Relaxed structures: β-Al0.75Ga1.25O3/β-Ga2O3 on β-Al1.25In0.5Ga0.25O3(010)

Each layer is strained to the substrate's lattice, and an alloy is one ordered cell. In a superlattice, the layers' middles were held while the interfaces relaxed.

A superlattice of the two layers (Al10Ga46O84), relaxed in r2SCAN:
140
Lattice="5.796 0 0 -2.7729 12.0234 0 0 0 20.9101" pbc="T T T"
O 0.21 1.974 0.036
O 2.794 2.138 0.028
Al 2.994 4.093 -0.001
O 1.515 0.044 1.457
O 4.304 0.047 1.464
Al 1.424 1.94 1.479
O 1.628 3.9 1.471
O 4.172 4.06 1.474
Ga 0.023 4.898 1.47
Ga 2.969 7.053 1.471
O -1.208 7.937 1.522
O 1.387 8.074 1.512
Ga 1.626 10.112 1.463
Ga 4.391 1.137 2.939
O 0.242 1.975 2.947
O 2.782 2.132 2.946
Al 2.994 4.092 2.948
O 0.101 6 2.939
O 2.894 5.965 2.948
O 0.202 9.888 2.945
O 2.862 10.071 2.943
Ga -1.329 10.981 2.94
Al 0.007 7.895 2.96
O 1.517 0.05 4.418
O 4.303 0.053 4.418
Al 1.421 1.945 4.418
O 1.629 3.902 4.418
O 4.181 4.05 4.418
Ga 0.026 4.91 4.418
Ga 2.979 7.069 4.418
O -1.176 7.921 4.418
O 1.368 8.061 4.418
Ga 1.616 10.108 4.418
Ga 4.389 1.144 5.891
O 0.241 1.979 5.891
O 2.781 2.136 5.891
Al 2.995 4.094 5.891
O 0.104 6.003 5.891
O 2.9 5.972 5.891
Al 0.002 7.892 5.891
O 0.199 9.884 5.891
O 2.862 10.059 5.891
Ga -1.334 10.979 5.891
O 1.515 0.039 7.373
O 4.297 0.042 7.358
Al 1.425 1.939 7.351
O 1.63 3.907 7.359
O 4.183 4.063 7.354
Ga 0.029 4.916 7.368
Ga 2.981 7.068 7.364
O -1.176 7.926 7.357
O 1.37 8.06 7.357
Ga 1.615 10.107 7.364
Ga 4.373 1.12 8.839
O 0.208 1.975 8.784
O 2.795 2.138 8.793
Al 2.998 4.098 8.819
O 0.108 6.019 8.84
O 2.904 5.978 8.843
Al 0.01 7.904 8.821
O 0.204 9.881 8.837
O 2.851 10.056 8.845
Ga -1.337 10.953 8.839
O 4.301 0.045 10.329
Ga 1.39 1.927 10.317
O 1.632 3.937 10.28
O 4.212 4.047 10.266
Ga 0.035 4.93 10.316
Ga 2.977 7.079 10.313
O -1.195 7.948 10.27
O 1.385 8.078 10.28
Ga 1.623 10.106 10.333
O -1.272 12.001 10.343
Ga 4.363 1.084 11.838
O 0.169 1.987 11.828
O 2.791 2.099 11.827
Ga 3.031 4.107 11.813
O 0.103 5.964 11.832
O 2.917 6.049 11.833
Ga -0.011 7.909 11.81
O 0.227 9.926 11.828
O 2.848 10.044 11.835
Ga -1.344 10.944 11.839
O 4.3 0.032 13.342
Ga 1.388 1.92 13.339
O 1.621 3.925 13.339
O 4.236 4.041 13.336
Ga 0.047 4.929 13.345
Ga 2.975 7.09 13.342
O -1.213 7.979 13.334
O 1.401 8.097 13.337
Ga 1.633 10.104 13.343
O -1.279 11.993 13.344
Ga 4.363 1.076 14.852
O 0.174 1.966 14.852
O 2.792 2.089 14.852
Ga 3.023 4.1 14.852
O 0.109 5.976 14.852
O 2.914 6.047 14.852
Ga 0 7.923 14.852
O 0.232 9.935 14.852
O 2.849 10.058 14.852
Ga -1.34 10.948 14.852
O 4.301 0.036 16.367
Ga 1.387 1.912 16.367
O 1.618 3.923 16.367
O 4.236 4.046 16.367
Ga 0.046 4.936 16.367
Ga 2.977 7.087 16.367
O -1.213 7.978 16.367
O 1.405 8.1 16.367
Ga 1.636 10.112 16.367
O -1.278 11.988 16.367
Ga 4.365 1.084 17.875
O 0.171 1.987 17.885
O 2.791 2.096 17.883
Ga 3.028 4.097 17.893
O 0.099 5.961 17.887
O 2.909 6.036 17.872
Ga -0.004 7.913 17.886
O 0.23 9.933 17.881
O 2.849 10.062 17.876
Ga -1.339 10.947 17.877
O 4.306 0.054 19.391
Ga 1.388 1.927 19.404
O 1.63 3.928 19.438
Ga 0.028 4.906 19.393
Ga 2.964 7.06 19.395
O -1.228 7.963 19.392
O 1.401 8.092 19.391
Ga 1.633 10.115 19.385
O -1.272 12.008 19.375
O 4.199 4.041 19.45
Ga 4.373 1.122 20.889
O 0.1 5.964 20.886
O 2.901 5.982 20.883
Ga -0.015 7.906 20.904
O 0.223 9.935 20.888
O 2.86 10.058 20.882
Ga -1.339 10.976 20.89
